Relaxed structures from a DFT study of these cases:
- a layer of atomic O on the Al/Co-terminated CoAl(110) surface; 10.3 O atoms/nm²
- subsurface interstitial O under the Al/Co-terminated CoAl(110) surface
- inward diffusion of O at the Al/Co-terminated CoAl(110) surface
- outward diffusion of O at the Al/Co-terminated CoAl(110) surface
- the transition state for diffusion of O into the Al/Co-terminated CoAl(110) surface

They can include metastable forms, forms that only their symmetry keeps from distorting, and reference structures, such as a clean host or a free molecule. Many lattices were held, and may come from another functional. Learned potentials proposed many of the starting structures, and made any amorphous part.

A slab (36 Al, 36 Co and 7 O atoms), relaxed in rev-vdW-DF2 with the first 24 atoms held:
79
Lattice="8.509 0 0 -2.8363 8.0223 0 0 0 23.5" pbc="T T F"
Al 0 0 5.5
Co 6.145 0.669 5.5
Al 3.782 1.337 5.5
Co 1.418 2.006 5.5
Al -0.945 2.674 5.5
Co 5.2 3.343 5.5
Al 2.836 4.011 5.5
Co 0.473 4.68 5.5
Al -1.891 5.348 5.5
Co 4.255 6.017 5.5
Al 1.891 6.685 5.5
Co -0.473 7.354 5.5
Co 4.255 0 7.506
Al 1.891 0.669 7.506
Co -0.473 1.337 7.506
Al 5.673 2.006 7.506
Co 3.309 2.674 7.506
Al 0.945 3.343 7.506
Co -1.418 4.011 7.506
Al 4.727 4.68 7.506
Co 2.364 5.348 7.506
Al 0 6.017 7.506
Co -2.364 6.685 7.506
Al 3.782 7.354 7.506
Al 0 0 9.501
Co 6.146 0.665 9.518
Al 3.782 1.337 9.491
Co 1.417 2.009 9.518
Al -0.945 2.674 9.501
Co 5.201 3.346 9.517
Al 2.834 4.019 9.491
Co 0.471 4.678 9.523
Al -1.891 5.348 9.505
Co 4.256 6.018 9.523
Al 1.893 6.678 9.491
Co -0.474 7.351 9.517
Al 1.874 0.666 11.533
Co -0.473 1.337 11.497
Al 5.689 2.008 11.533
Co 3.307 2.692 11.462
Co -1.414 4.009 11.503
Co 2.364 5.348 11.5
Co 6.141 6.687 11.503
Co 1.42 8.004 11.462
Al 0.944 3.338 11.556
Al 4.733 4.681 11.551
Al -0.006 6.015 11.551
Al 3.783 7.358 11.556
Al 3.781 1.337 13.333
Al 8.496 0.011 13.519
Al -0.933 2.663 13.519
Al 2.835 4.018 13.496
Al -1.891 5.348 13.5
Al 1.892 6.678 13.496
Co 6.151 0.678 13.573
Co 1.412 1.996 13.573
Co 5.213 3.34 13.559
Co 0.467 4.679 13.566
Co 4.26 6.018 13.566
Co -0.486 7.356 13.559
Co 4.185 0.172 15.235
Co 3.379 2.502 15.236
Co -0.473 1.337 15.418
Co 7.061 4.003 15.368
Co 2.363 5.348 15.368
Co -2.334 6.693 15.367
Al 1.011 3.31 15.773
Al 4.692 4.623 15.763
Al 0.034 6.073 15.763
Al 3.716 7.386 15.772
Al 2.084 0.747 16.5
Al 5.48 1.927 16.501
O 0.922 4.84 16.693
O 3.804 5.856 16.693
O 6.743 0.781 16.847
O 0.82 1.892 16.847
O 5.815 3.629 16.784
O -1.088 7.067 16.784
O 3.782 1.337 16.879

A slab (36 Al, 36 Co and 7 O atoms), relaxed in rev-vdW-DF2 with the first 24 atoms held:
79
Lattice="8.509 0 0 -2.8363 8.0223 0 0 0 23.5" pbc="T T F"
Al 0 0 5.5
Co 6.145 0.669 5.5
Al 3.782 1.337 5.5
Co 1.418 2.006 5.5
Al -0.945 2.674 5.5
Co 5.2 3.343 5.5
Al 2.836 4.011 5.5
Co 0.473 4.68 5.5
Al -1.891 5.348 5.5
Co 4.255 6.017 5.5
Al 1.891 6.685 5.5
Co -0.473 7.354 5.5
Co 4.255 0 7.506
Al 1.891 0.669 7.506
Co -0.473 1.337 7.506
Al 5.673 2.006 7.506
Co 3.309 2.674 7.506
Al 0.945 3.343 7.506
Co -1.418 4.011 7.506
Al 4.727 4.68 7.506
Co 2.364 5.348 7.506
Al 0 6.017 7.506
Co -2.364 6.685 7.506
Al 3.782 7.354 7.506
Co 6.149 0.672 9.523
Al 3.784 1.332 9.492
Co 1.416 2.002 9.519
Al 7.562 2.674 9.501
Co 5.203 3.34 9.52
Al 2.839 4.007 9.489
Co 0.474 4.68 9.515
Al -1.891 5.347 9.505
Co 4.253 6.018 9.52
Al 1.887 6.697 9.487
Co -0.478 7.354 9.52
Al 5.671 8.021 9.505
Co 2.358 5.364 11.445
Co 4.254 0.005 11.489
Co 8.028 1.336 11.507
Co 3.314 2.658 11.466
Al 0.936 3.324 11.539
Co -1.414 4.002 11.502
Al 4.749 4.68 11.542
Al -0.007 6.014 11.542
Co -2.363 6.688 11.505
Al 1.888 0.675 11.556
Al 5.67 2.004 11.568
Al 3.783 7.36 11.557
Al 2.841 4.05 13.312
Al 1.897 6.67 13.45
Al -0.002 0.017 13.501
Al 3.781 1.342 13.516
Al 7.557 2.646 13.523
Co 0.439 4.642 13.547
Al 6.62 5.338 13.514
Co -0.472 7.361 13.524
Co 6.119 0.658 13.616
Co 1.421 1.993 13.64
Co 5.201 3.327 13.602
Co 4.295 6.04 13.578
Co 2.389 5.234 15.249
Co 3.098 3.06 15.294
Co -2.238 6.763 15.339
Co 7.986 1.289 15.403
Co 7.031 3.957 15.373
Co 1.317 7.787 15.41
Al 0.089 5.787 15.745
Al 3.702 7.244 15.878
Al 1.999 0.914 15.991
Al 5.439 1.983 15.981
Al 4.732 4.779 15.975
Al 0.871 3.3 16.128
O 3.729 1.469 16.324
O -0.526 7.271 16.461
O 6.556 0.809 16.668
O 4.996 6.354 16.741
O 5.705 3.54 16.757
O -0.237 4.451 16.848
O 0.728 1.712 16.895

A slab (36 Al, 36 Co and 7 O atoms), relaxed in rev-vdW-DF2 with the first 24 atoms held:
79
Lattice="8.509 0 0 -2.8363 8.0223 0 0 0 23.5" pbc="T T F"
Al 0 0 5.5
Co 6.145 0.669 5.5
Al 3.782 1.337 5.5
Co 1.418 2.006 5.5
Al -0.945 2.674 5.5
Co 5.2 3.343 5.5
Al 2.836 4.011 5.5
Co 0.473 4.68 5.5
Al -1.891 5.348 5.5
Co 4.255 6.017 5.5
Al 1.891 6.685 5.5
Co -0.473 7.354 5.5
Co 4.255 0 7.506
Al 1.891 0.669 7.506
Co -0.473 1.337 7.506
Al 5.673 2.006 7.506
Co 3.309 2.674 7.506
Al 0.945 3.343 7.506
Co -1.418 4.011 7.506
Al 4.727 4.68 7.506
Co 2.364 5.348 7.506
Al 0 6.017 7.506
Co -2.364 6.685 7.506
Al 3.782 7.354 7.506
Al 0.004 0 9.504
Co 6.149 0.67 9.508
Al 3.778 1.339 9.492
Co 1.418 2.004 9.525
Al -0.941 2.676 9.508
Co 5.202 3.343 9.511
Al 2.834 4.011 9.493
Co 0.471 4.676 9.521
Al -1.888 5.349 9.51
Co 4.254 6.018 9.512
Al 1.889 6.681 9.493
Co -0.474 7.355 9.522
Co 4.251 0.001 11.462
Co -0.465 1.334 11.505
Al 5.683 2.004 11.521
Co 3.308 2.679 11.479
Co -1.41 4.007 11.521
Al 4.729 4.683 11.523
Co 2.36 5.339 11.481
Al -0.016 6.023 11.547
Co 6.136 6.692 11.508
Al 3.783 7.371 11.528
Al 1.88 0.665 11.569
Al 0.952 3.328 11.565
Al 3.775 1.338 13.414
Al 1.907 6.675 13.422
Co 6.14 0.682 13.549
Al 7.562 2.642 13.512
Co 5.19 3.339 13.485
Al 2.846 4.01 13.522
Co 0.527 4.698 13.522
Al 6.601 5.334 13.516
Co 4.266 6.04 13.496
Al -0.001 0.018 13.555
Co 1.428 1.997 13.637
Co -0.497 7.334 13.59
Co 1.396 8.018 15.242
Co 3.51 2.616 15.349
O -0.177 4.394 15.361
Co 2.496 5.493 15.375
Co 6.099 6.625 15.42
Co 7.991 1.367 15.462
Co 6.683 3.691 15.527
Al 4.628 4.808 15.614
Al 3.794 7.41 15.662
Al 1.287 3.463 16.083
Al 0.23 6.051 16.131
Al 1.927 0.642 16.217
O 5.106 3.277 16.527
Al 5.352 1.53 16.616
O 3.59 1.096 16.817
O 0.824 1.916 16.812
O -1.147 6.966 16.81
O 6.794 0.642 16.987
O 1.474 5.048 16.99

A slab (36 Al, 36 Co and 7 O atoms), relaxed in rev-vdW-DF2 with the first 24 atoms held:
79
Lattice="8.509 0 0 -2.8363 8.0223 0 0 0 23.5" pbc="T T F"
Al 0 0 5.5
Co 6.145 0.669 5.5
Al 3.782 1.337 5.5
Co 1.418 2.006 5.5
Al -0.945 2.674 5.5
Co 5.2 3.343 5.5
Al 2.836 4.011 5.5
Co 0.473 4.68 5.5
Al -1.891 5.348 5.5
Co 4.255 6.017 5.5
Al 1.891 6.685 5.5
Co -0.473 7.354 5.5
Co 4.255 0 7.506
Al 1.891 0.669 7.506
Co -0.473 1.337 7.506
Al 5.673 2.006 7.506
Co 3.309 2.674 7.506
Al 0.945 3.343 7.506
Co -1.418 4.011 7.506
Al 4.727 4.68 7.506
Co 2.364 5.348 7.506
Al 0 6.017 7.506
Co -2.364 6.685 7.506
Al 3.782 7.354 7.506
Al 0.001 0.001 9.503
Co 6.149 0.666 9.514
Al 3.781 1.336 9.496
Co 1.42 2.006 9.522
Al -0.944 2.673 9.5
Co 5.197 3.344 9.511
Al 2.833 4.014 9.495
Co 0.47 4.68 9.521
Al -1.892 5.35 9.501
Co 4.254 6.018 9.518
Al 1.891 6.682 9.495
Co -0.473 7.353 9.522
Al 1.878 0.662 11.544
Co -0.473 1.338 11.511
Al 5.681 2.002 11.51
Co 3.304 2.682 11.487
Al 0.953 3.346 11.543
Co 7.086 4.007 11.492
Al 4.722 4.685 11.533
Co 2.357 5.35 11.504
Co 6.141 6.687 11.505
Al 3.791 7.353 11.544
Co 1.431 8.011 11.481
Al -0.005 6.016 11.55
Al 3.726 1.306 13.401
Al -0.875 2.71 13.455
Co 5.149 3.322 13.513
Al 2.811 4.032 13.5
Al 6.604 5.364 13.486
Al 1.9 6.662 13.495
Al -2.812 8.013 13.539
Co 6.146 0.66 13.577
Co 1.394 2.002 13.586
Co 0.443 4.687 13.588
Co 4.265 6.02 13.559
Co -0.468 7.336 13.568
O 6.353 2.21 14.858
Co 4.203 0.052 15.292
Co 3.341 2.58 15.288
Co 7.017 4.062 15.359
Co 2.459 5.392 15.417
Co 6.141 6.65 15.436
Co 8.036 1.314 15.472
Al 0.996 3.362 15.816
Al 4.671 4.701 15.77
Al 3.783 7.295 15.792
Al 0.021 5.96 15.877
Al 2.104 0.704 16.345
Al 5.549 1.952 16.61
O 3.838 1.354 16.787
O 0.875 1.861 16.804
O 1.145 4.881 16.77
O -1.054 7.061 16.82
O 6.706 0.668 16.918
O 5.72 3.695 16.851

A slab (36 Al, 36 Co and 7 O atoms), relaxed in rev-vdW-DF2 with the first 24 atoms held:
79
Lattice="8.509 0 0 -2.8363 8.0223 0 0 0 23.5" pbc="T T F"
Al 0 0 5.5
Co 6.145 0.669 5.5
Al 3.782 1.337 5.5
Co 1.418 2.006 5.5
Al -0.945 2.674 5.5
Co 5.2 3.343 5.5
Al 2.836 4.011 5.5
Co 0.473 4.68 5.5
Al -1.891 5.348 5.5
Co 4.255 6.017 5.5
Al 1.891 6.685 5.5
Co -0.473 7.354 5.5
Co 4.255 0 7.506
Al 1.891 0.669 7.506
Co -0.473 1.337 7.506
Al 5.673 2.006 7.506
Co 3.309 2.674 7.506
Al 0.945 3.343 7.506
Co -1.418 4.011 7.506
Al 4.727 4.68 7.506
Co 2.364 5.348 7.506
Al 0 6.017 7.506
Co -2.364 6.685 7.506
Al 3.782 7.354 7.506
Al 0 0 9.505
Co 6.143 0.667 9.519
Al 3.782 1.339 9.496
Co 1.415 2.006 9.514
Al 7.562 2.674 9.495
Co 5.202 3.344 9.515
Al 2.838 4.012 9.493
Co 0.472 4.68 9.519
Al -1.89 5.348 9.504
Co 4.258 6.017 9.522
Al 1.894 6.683 9.499
Co -0.472 7.354 9.516
Al 1.888 0.675 11.537
Co 8.026 1.35 11.494
Al 5.676 2.007 11.54
Co 3.31 2.686 11.475
Al 0.947 3.347 11.538
Co 7.089 3.999 11.496
Al 4.733 4.672 11.55
Co 2.378 5.338 11.493
Al 0.005 6.016 11.541
Co -2.359 6.683 11.507
Al 3.791 7.364 11.549
Co 1.418 8.021 11.487
Al 3.79 1.363 13.44
Al 1.943 6.654 13.441
Al 0.005 0.032 13.472
Co 1.407 2.041 13.495
Al -0.936 2.688 13.547
Al 2.843 4.019 13.54
Co 0.481 4.671 13.537
Al -1.859 5.316 13.473
Co -0.441 7.36 13.545
Co 6.156 0.709 13.598
Co 5.186 3.314 13.57
Co 4.282 6.009 13.568
Co 1.329 7.949 15.249
Co -2.315 6.641 15.306
Co -0.318 1.346 15.383
Co 3.058 2.487 15.377
Co 7.023 4.062 15.428
Co 2.383 5.444 15.437
O -0.514 7.361 15.625
Al 4.612 4.655 15.684
Al 3.826 7.366 15.676
Al 0.825 3.525 15.778
Al 5.584 1.85 16.163
O 1.354 1.938 16.52
O 3.942 1.293 16.746
O 5.677 3.563 16.676
O 6.874 0.775 16.764
O 1.124 4.975 16.836
Al -0.377 5.932 16.871
Al 2.308 0.545 17.086
O -0.645 7.169 18.101

A slab (36 Al, 36 Co and 7 O atoms), relaxed in rev-vdW-DF2 with the first 24 atoms held:
79
Lattice="8.509 0 0 -2.8363 8.0223 0 0 0 23.5" pbc="T T F"
Al 0 0 5.5
Co 6.145 0.669 5.5
Al 3.782 1.337 5.5
Co 1.418 2.006 5.5
Al -0.945 2.674 5.5
Co 5.2 3.343 5.5
Al 2.836 4.011 5.5
Co 0.473 4.68 5.5
Al -1.891 5.348 5.5
Co 4.255 6.017 5.5
Al 1.891 6.685 5.5
Co -0.473 7.354 5.5
Co 4.255 0 7.506
Al 1.891 0.669 7.506
Co -0.473 1.337 7.506
Al 5.673 2.006 7.506
Co 3.309 2.674 7.506
Al 0.945 3.343 7.506
Co -1.418 4.011 7.506
Al 4.727 4.68 7.506
Co 2.364 5.348 7.506
Al 0 6.017 7.506
Co -2.364 6.685 7.506
Al 3.782 7.354 7.506
Co 6.141 0.663 9.499
Al 3.784 1.339 9.499
Co 1.413 2.018 9.531
Al 7.561 2.673 9.498
Co 5.206 3.348 9.499
Al 2.838 4.018 9.493
Co 0.475 4.673 9.523
Al -1.891 5.35 9.505
Co 4.255 6.02 9.512
Al 1.894 6.681 9.496
Co -0.47 7.346 9.521
Al 5.669 8.021 9.513
Al 1.871 0.668 11.481
Co 7.999 1.362 11.495
Al 5.656 2 11.517
Co 3.317 2.714 11.47
Co 7.08 3.998 11.493
Al 4.739 4.686 11.541
Co 2.387 5.353 11.501
Al 0.016 5.976 11.536
Co 6.151 6.666 11.526
Co 1.43 7.999 11.487
Al 0.947 3.346 11.593
Al 3.807 7.369 11.553
O 1.805 0.698 13.366
Al 3.701 1.319 13.399
Al 7.486 2.686 13.521
Co 5.169 3.312 13.544
Al 2.884 4.101 13.528
Al 6.592 5.296 13.527
Al 1.977 6.672 13.522
Al 0.015 0.062 13.594
Co 6.144 0.706 13.563
Co 0.467 4.67 13.644
Co 4.308 6.05 13.581
Co -0.325 7.024 13.637
Co 1.272 2.387 13.971
Co 4.218 0.151 15.306
Co 3.353 2.55 15.319
Co 7.09 4.007 15.431
Co 6.128 6.65 15.45
Co -0.488 1.455 15.527
Co 2.479 5.429 15.48
Al 4.698 4.673 15.714
Al 3.782 7.394 15.695
Al 0.04 6.069 15.881
Al 1.021 3.418 16.119
Al 5.485 1.954 16.468
Al 2.047 0.841 16.681
O 5.782 3.667 16.799
O -1.091 7.14 16.811
O 6.704 0.751 16.855
O 3.781 1.338 16.906
O 1.121 5.03 16.863
O 0.785 1.959 17.119

A slab (36 Al, 36 Co and 7 O atoms), relaxed in rev-vdW-DF2 with the first 24 atoms held:
79
Lattice="8.509 0 0 -2.8363 8.0223 0 0 0 23.5" pbc="T T F"
Al 0 0 5.5
Co 6.145 0.669 5.5
Al 3.782 1.337 5.5
Co 1.418 2.006 5.5
Al -0.945 2.674 5.5
Co 5.2 3.343 5.5
Al 2.836 4.011 5.5
Co 0.473 4.68 5.5
Al -1.891 5.348 5.5
Co 4.255 6.017 5.5
Al 1.891 6.685 5.5
Co -0.473 7.354 5.5
Co 4.255 0 7.506
Al 1.891 0.669 7.506
Co -0.473 1.337 7.506
Al 5.673 2.006 7.506
Co 3.309 2.674 7.506
Al 0.945 3.343 7.506
Co -1.418 4.011 7.506
Al 4.727 4.68 7.506
Co 2.364 5.348 7.506
Al 0 6.017 7.506
Co -2.364 6.685 7.506
Al 3.782 7.354 7.506
Al 0.007 0.006 9.499
Co 6.15 0.667 9.513
Al 3.779 1.334 9.51
Co 1.417 2.006 9.515
Al -0.94 2.676 9.517
Co 5.198 3.345 9.52
Al 2.829 4.008 9.495
Co 0.474 4.68 9.514
Al -1.883 5.349 9.499
Co 4.257 6.013 9.5
Al 1.884 6.688 9.494
Co -0.475 7.357 9.514
Co -0.46 1.31 11.517
Al 5.682 2.01 11.508
Co 3.292 2.696 11.496
Co -1.422 4.043 11.511
Al 4.723 4.708 11.516
Co 2.335 5.339 11.481
Co -2.33 6.701 11.49
Al 3.8 7.307 11.49
Co 1.433 8.009 11.505
Al 1.915 0.684 11.562
Al 0.912 3.322 11.564
Al 0.008 6.031 11.553
O 5.687 2.033 13.43
Co 6.294 0.321 13.537
Al 3.831 1.387 13.5
Al 2.743 4.039 13.455
Al -1.835 5.434 13.511
Al 1.873 6.624 13.53
Al -2.753 7.995 13.523
Co 1.398 1.979 13.649
Al 7.522 2.668 13.561
Co 0.427 4.671 13.596
Co 4.274 6.013 13.561
Co -0.402 7.407 13.631
Co 5.066 3.731 13.674
Co 4.436 0.109 15.408
Co 7.98 1.267 15.404
Co 3.33 2.794 15.36
Co 7.055 4.087 15.427
Co 2.468 5.308 15.436
Co 6.14 6.668 15.441
Al 3.852 7.222 15.687
Al 0.905 3.348 15.842
Al 0.103 6.118 15.817
Al 4.739 4.746 15.885
Al 1.937 0.792 16.211
O 6.2 0.745 16.497
Al 5.224 2.184 16.642
O 1.035 4.897 16.746
O 3.58 1.377 16.771
O 0.673 1.876 16.841
O -1.059 7.126 16.757
O 5.9 3.769 16.962

A slab (36 Al, 36 Co and 7 O atoms), relaxed in rev-vdW-DF2 with the first 24 atoms held:
79
Lattice="8.509 0 0 -2.8363 8.0223 0 0 0 23.5" pbc="T T F"
Al 0 0 5.5
Co 6.145 0.669 5.5
Al 3.782 1.337 5.5
Co 1.418 2.006 5.5
Al -0.945 2.674 5.5
Co 5.2 3.343 5.5
Al 2.836 4.011 5.5
Co 0.473 4.68 5.5
Al -1.891 5.348 5.5
Co 4.255 6.017 5.5
Al 1.891 6.685 5.5
Co -0.473 7.354 5.5
Co 4.255 0 7.506
Al 1.891 0.669 7.506
Co -0.473 1.337 7.506
Al 5.673 2.006 7.506
Co 3.309 2.674 7.506
Al 0.945 3.343 7.506
Co -1.418 4.011 7.506
Al 4.727 4.68 7.506
Co 2.364 5.348 7.506
Al 0 6.017 7.506
Co -2.364 6.685 7.506
Al 3.782 7.354 7.506
Al 8.499 0.018 9.477
Co 6.153 0.681 9.498
Al 3.778 1.331 9.5
Co 1.417 2.009 9.535
Al -0.939 2.675 9.515
Co 5.194 3.332 9.514
Al 2.827 4.011 9.511
Co 0.472 4.674 9.537
Al 6.618 5.328 9.481
Co 4.227 6.006 9.503
Al 1.884 6.688 9.501
Co -0.483 7.351 9.523
Co 5.947 6.625 11.346
Co 4.291 0.022 11.478
Co -0.459 1.318 11.516
Al 5.699 2.017 11.532
Co 3.302 2.665 11.507
Co -1.421 4.027 11.514
Al 4.707 4.638 11.544
Co 2.348 5.352 11.542
Al 3.744 7.367 11.537
Al 1.898 0.673 11.578
Al 0.937 3.334 11.604
Al 0.031 6.01 11.559
O -1.2 7.052 12.606
Co 6.191 0.675 13.52
Al 3.88 1.371 13.463
Al -0.917 2.683 13.525
Al 2.846 4.032 13.516
Al -1.855 5.387 13.54
Co 4.289 6.009 13.54
Al 0.019 0.01 13.58
Co 5.242 3.361 13.565
Al 1.92 6.707 13.559
Co 1.426 2.002 13.66
Co 0.485 4.69 13.669
Co -0.294 7.572 14.211
Co 3.334 2.616 15.323
Co 7.936 1.356 15.427
Co 7.072 4.026 15.413
Co 4.455 0.152 15.489
Co 2.445 5.353 15.459
Co -2.351 6.651 15.491
Al 4.702 4.661 15.713
Al 3.873 7.248 15.65
Al 0.97 3.308 15.889
Al 0.049 6.037 16.047
Al 1.99 0.694 16.455
O 6.302 0.704 16.607
Al 5.305 2.139 16.578
O 1.114 4.846 16.829
O 3.638 1.388 16.908
O 0.713 1.837 16.883
O 5.839 3.774 16.887
O -1.141 7.029 16.985

A slab (36 Al, 36 Co and 7 O atoms), relaxed in rev-vdW-DF2 with the first 24 atoms held:
79
Lattice="8.509 0 0 -2.8363 8.0223 0 0 0 23.5" pbc="T T F"
Al 0 0 5.5
Co 6.145 0.669 5.5
Al 3.782 1.337 5.5
Co 1.418 2.006 5.5
Al -0.945 2.674 5.5
Co 5.2 3.343 5.5
Al 2.836 4.011 5.5
Co 0.473 4.68 5.5
Al -1.891 5.348 5.5
Co 4.255 6.017 5.5
Al 1.891 6.685 5.5
Co -0.473 7.354 5.5
Co 4.255 0 7.506
Al 1.891 0.669 7.506
Co -0.473 1.337 7.506
Al 5.673 2.006 7.506
Co 3.309 2.674 7.506
Al 0.945 3.343 7.506
Co -1.418 4.011 7.506
Al 4.727 4.68 7.506
Co 2.364 5.348 7.506
Al 0 6.017 7.506
Co -2.364 6.685 7.506
Al 3.782 7.354 7.506
Al 0.002 0.009 9.513
Co 6.145 0.656 9.503
Al 3.793 1.316 9.468
Co 1.427 2.009 9.519
Al -0.937 2.667 9.511
Co 5.229 3.353 9.495
Al 2.832 4.037 9.472
Co 0.469 4.685 9.537
Al -1.884 5.351 9.517
Co 4.259 6.03 9.52
Al 1.884 6.683 9.509
Co -0.476 7.35 9.536
Co 3.508 2.742 11.312
Co 4.242 0.01 11.498
Co 8 1.312 11.525
Al 5.712 1.996 11.534
Co -1.409 4.007 11.538
Al 4.762 4.708 11.541
Co 2.357 5.34 11.512
Co -2.365 6.697 11.54
Al 3.761 7.342 11.544
Al 1.868 0.651 11.566
Al 0.902 3.348 11.56
Al -0.003 6.024 11.604
O 2.162 2.29 12.562
Co 6.115 0.641 13.513
Al 3.777 1.355 13.482
Al 2.803 4.008 13.474
Al 6.604 5.354 13.541
Co 4.227 5.979 13.545
Al 1.85 6.674 13.535
Al 7.495 2.651 13.578
Co 5.171 3.343 13.569
Al 5.59 7.978 13.576
Co 0.416 4.659 13.654
Co -0.497 7.376 13.654
Co 1.195 1.845 14.152
Co 4.331 0.124 15.395
Co 3.219 2.687 15.37
Co 6.997 4.021 15.443
Co 2.365 5.291 15.423
Co 7.828 1.311 15.532
Co 6.051 6.631 15.454
Al 3.751 7.224 15.639
Al 4.643 4.653 15.723
Al 0.008 6.107 15.839
Al 0.804 3.314 16.093
Al 1.774 0.795 16.461
O 6.072 0.64 16.604
Al 5.133 2.11 16.601
O 0.991 4.94 16.801
O -1.163 7.083 16.803
O 3.458 1.355 16.866
O 5.756 3.724 16.892
O 0.493 1.855 17.105

A slab (36 Al, 36 Co and 7 O atoms), relaxed in rev-vdW-DF2 with the first 24 atoms held:
79
Lattice="8.509 0 0 -2.8363 8.0223 0 0 0 23.5" pbc="T T F"
Al 0 0 5.5
Co 6.145 0.669 5.5
Al 3.782 1.337 5.5
Co 1.418 2.006 5.5
Al -0.945 2.674 5.5
Co 5.2 3.343 5.5
Al 2.836 4.011 5.5
Co 0.473 4.68 5.5
Al -1.891 5.348 5.5
Co 4.255 6.017 5.5
Al 1.891 6.685 5.5
Co -0.473 7.354 5.5
Co 4.255 0 7.506
Al 1.891 0.669 7.506
Co -0.473 1.337 7.506
Al 5.673 2.006 7.506
Co 3.309 2.674 7.506
Al 0.945 3.343 7.506
Co -1.418 4.011 7.506
Al 4.727 4.68 7.506
Co 2.364 5.348 7.506
Al 0 6.017 7.506
Co -2.364 6.685 7.506
Al 3.782 7.354 7.506
Al 0.004 0 9.5
Co 6.147 0.67 9.509
Al 3.779 1.335 9.497
Co 1.418 2.007 9.522
Al -0.943 2.678 9.499
Co 5.199 3.342 9.508
Al 2.833 4.012 9.496
Co 0.475 4.679 9.528
Al -1.886 5.347 9.503
Co 4.255 6.017 9.512
Al 1.889 6.684 9.5
Co -0.473 7.353 9.526
Co -0.47 1.342 11.489
Al 5.676 2.004 11.522
Co 3.305 2.68 11.48
Co -1.416 4.007 11.501
Al 4.733 4.678 11.517
Co 2.364 5.344 11.501
Co -2.362 6.683 11.499
Al 3.783 7.366 11.522
Co 1.419 8.021 11.487
Al 1.888 0.681 11.557
Al 0.945 3.334 11.569
Al -0.002 6.008 11.559
Al 0.035 0.005 13.474
Co 6.151 0.66 13.52
Al 3.763 1.365 13.464
Al 7.563 2.642 13.514
Co 5.187 3.357 13.476
Al 2.831 4.007 13.499
Al -1.884 5.361 13.521
Co 4.258 6.033 13.496
Al 1.888 6.657 13.477
Co -0.436 7.349 13.543
Co 1.4 2.036 13.637
Co 0.441 4.648 13.607
Co 4.363 0.092 15.294
Co 3.391 2.681 15.356
Co 6.858 3.879 15.398
Co 2.401 5.358 15.377
Co -2.383 6.75 15.406
Co 8.042 1.193 15.457
Al 4.675 4.767 15.572
Al 3.742 7.246 15.616
Al -0.049 6.02 15.728
Al 0.868 3.272 16.097
O 5.19 3.29 16.484
O -0.795 2.733 16.655
O 1.058 4.964 16.664
Al 5.917 1.703 16.848
O -1.017 7.17 16.768
O 7.067 0.337 16.922
Al 2.669 0.686 16.853
O 2.097 2.305 16.921
O 4.424 0.692 17.175

A slab (36 Al, 36 Co and 7 O atoms), relaxed in rev-vdW-DF2 with the first 24 atoms held:
79
Lattice="8.509 0 0 -2.8363 8.0223 0 0 0 23.5" pbc="T T F"
Al 0 0 5.5
Co 6.145 0.669 5.5
Al 3.782 1.337 5.5
Co 1.418 2.006 5.5
Al -0.945 2.674 5.5
Co 5.2 3.343 5.5
Al 2.836 4.011 5.5
Co 0.473 4.68 5.5
Al -1.891 5.348 5.5
Co 4.255 6.017 5.5
Al 1.891 6.685 5.5
Co -0.473 7.354 5.5
Co 4.255 0 7.506
Al 1.891 0.669 7.506
Co -0.473 1.337 7.506
Al 5.673 2.006 7.506
Co 3.309 2.674 7.506
Al 0.945 3.343 7.506
Co -1.418 4.011 7.506
Al 4.727 4.68 7.506
Co 2.364 5.348 7.506
Al 0 6.017 7.506
Co -2.364 6.685 7.506
Al 3.782 7.354 7.506
Al 8.507 -0.001 9.498
Co 6.145 0.67 9.52
Al 3.785 1.334 9.511
Co 1.417 2.011 9.509
Al 7.561 2.672 9.493
Co 5.195 3.335 9.518
Al 2.839 4.012 9.507
Co 0.477 4.679 9.511
Al 6.615 5.346 9.495
Co 4.251 6.018 9.52
Al 1.893 6.694 9.511
Co -0.469 7.355 9.509
Co 4.257 0.006 11.549
Al 1.884 0.686 11.505
Co 8.026 1.348 11.483
Co 3.305 2.671 11.51
Al 0.943 3.361 11.537
Co 7.09 3.991 11.479
Al 4.739 4.666 11.532
Co 2.377 5.361 11.51
Al 0.015 6 11.511
Co -2.36 6.676 11.479
Al 5.668 2.001 11.558
Al 3.784 7.366 11.551
Co -0.581 7.315 13.385
Al 8.494 0.01 13.477
Co 1.38 2.042 13.497
Al -0.948 2.682 13.495
Al 2.821 4.035 13.473
Al -1.872 5.314 13.466
Co 4.328 6.002 13.521
Co 6.151 0.69 13.607
Al 3.791 1.383 13.557
Co 5.202 3.339 13.599
Co 0.479 4.727 13.586
Al 1.939 6.685 13.554
O 3.107 0.188 14.826
Co -0.366 1.366 15.354
Co -1.313 4.02 15.367
Co 2.629 5.391 15.422
Co -2.157 6.685 15.368
Co 3.45 2.987 15.457
Al 4.141 7.262 15.654
Co 1.91 7.978 15.735
Al 1.025 3.37 15.752
Al 4.937 4.805 15.796
Al 0.197 5.912 15.906
Al 5.714 2.096 16.22
Al 2.317 0.725 16.424
O 3.937 1.574 16.693
O 0.99 1.83 16.689
O 6.333 0.493 16.768
O 5.984 3.727 16.84
O 1.285 4.815 16.8
O -0.851 7.053 16.815
